Relaxed structures from a DFT study of Zr on Ti's site in SrTiO3 (I4/mcm)

They can include metastable forms, forms that only their symmetry keeps from distorting, and reference structures, such as a clean host or a free molecule. Many lattices were held, and may come from another functional. Learned potentials proposed many of the starting structures, and made any amorphous part.

A supercell with the defect (78 O, 26 Sr, 25 Ti and 1 Zr atoms), relaxed in r2SCAN:
130
Lattice="11.0356 -5.5178 0 8.2767 8.2767 3.913 -2.7588 2.759 11.7386" pbc="T T T"
Sr 11.051 -2.708 2.011
O 8.245 -2.636 1.991
O 5.506 -0.091 1.989
O 11.02 -0.084 1.983
Sr 2.814 -0.009 2.016
Sr 8.284 0.008 1.98
Sr 5.537 2.751 1.977
O 2.807 2.889 1.996
O 9.577 6.696 3.844
O 6.696 6.974 3.827
O 9.581 -4.213 3.872
Ti 8.292 -2.756 3.918
Ti 5.542 0.006 3.933
Ti 11.049 0.016 3.935
O 4.055 1.3 3.885
O 9.557 1.276 3.893
O 15.044 1.259 3.887
O 1.305 1.446 3.857
O 6.814 1.454 3.882
O 12.312 1.467 3.865
Ti 2.771 2.756 3.92
Ti 8.303 2.764 3.921
Ti 13.816 2.751 3.925
Ti 5.502 5.493 3.916
Ti 11.071 5.496 3.924
Zr 8.279 8.274 3.936
O 4.204 -1.453 4.006
O 9.728 -1.461 4.013
O 6.96 -1.306 4.022
O 12.482 -1.309 3.991
O 9.764 4.007 4.014
O 15.265 4.041 4.005
O 6.983 4.221 3.993
O 12.517 4.212 4.013
O 4.211 4.041 4.062
O 8.261 -2.872 5.879
Sr 11.05 -2.753 5.886
Sr 2.773 0.001 5.896
Sr 8.287 0.007 5.878
Sr 13.8 -0.006 5.89
O 5.5 0.101 5.896
O 11.06 0.096 5.892
O 2.726 2.657 5.905
O 8.265 2.678 5.901
O 13.787 2.654 5.898
Sr 5.533 2.751 5.894
Sr 11.057 2.752 5.894
Sr 16.522 2.757 5.915
Sr 8.293 5.465 5.918
Sr 13.805 5.521 5.893
O 5.542 5.614 5.908
O 11.038 5.598 5.905
O 8.25 8.098 5.982
O 9.595 -1.311 7.732
Ti 8.291 -2.758 7.807
O 6.821 -1.441 7.751
Ti 5.528 -0.007 7.831
Ti 11.047 -0.005 7.839
Ti 2.778 2.756 7.83
Ti 8.288 2.759 7.837
Ti 13.798 2.762 7.841
O 1.309 4.071 7.804
O 6.833 4.072 7.805
O 12.348 4.063 7.798
O 4.071 4.198 7.78
O 9.59 4.198 7.797
O 15.1 4.202 7.772
Ti 5.532 5.525 7.832
Ti 11.05 5.526 7.842
O 1.441 1.313 7.946
O 6.955 1.317 7.914
O 12.477 1.311 7.93
O 4.196 1.444 7.913
O 9.716 1.439 7.907
O 15.238 1.44 7.912
Ti 8.285 8.274 7.88
O 6.953 6.822 7.991
O 9.729 6.954 7.956
O 8.286 -2.598 9.726
O 5.516 -0.088 9.808
O 11.007 -0.1 9.807
Sr 2.768 -0.003 9.79
Sr 8.28 0.045 9.765
Sr 0.047 2.761 9.77
Sr 5.518 2.764 9.787
O 8.284 2.831 9.81
Sr 11.043 2.764 9.788
O 13.814 2.849 9.808
O 2.764 2.853 9.814
O 5.484 5.41 9.82
O 11.048 5.412 9.814
Sr 2.772 5.52 9.791
Sr 8.288 5.505 9.807
Sr 13.802 5.513 9.787
Sr 5.522 8.271 9.798
O 8.289 8.388 9.828
O 4.027 1.293 11.699
O 9.566 1.295 11.718
O 1.28 1.469 11.703
O 6.783 1.502 11.7
O 12.336 1.473 11.664
Ti 2.763 2.77 11.748
Ti 13.804 2.759 11.749
Ti 5.529 5.504 11.736
Ti 11.038 5.512 11.742
O 4.063 6.818 11.72
O 9.589 6.821 11.688
O 6.819 6.972 11.696
O 12.345 6.964 11.707
Ti 5.504 0.029 11.751
Ti 11.066 0.019 11.751
Ti 8.276 2.755 11.753
O 4.231 4.044 11.847
O 9.731 4.062 11.829
O 15.24 4.065 11.846
O 1.495 4.245 11.821
O 6.988 4.232 11.815
O 12.491 4.21 11.828
Ti 8.288 8.276 11.763
O 6.964 9.721 11.835
O 6.965 -1.193 11.879
O -1.199 4.073 11.904
O 13.748 2.626 13.721
Sr 11.035 2.764 13.701
Sr 8.291 5.509 13.703
Sr 13.761 5.527 13.665
O 5.528 5.596 13.727
O 11.041 5.604 13.722
O 8.298 8.147 13.721
Sr 5.524 8.225 13.672
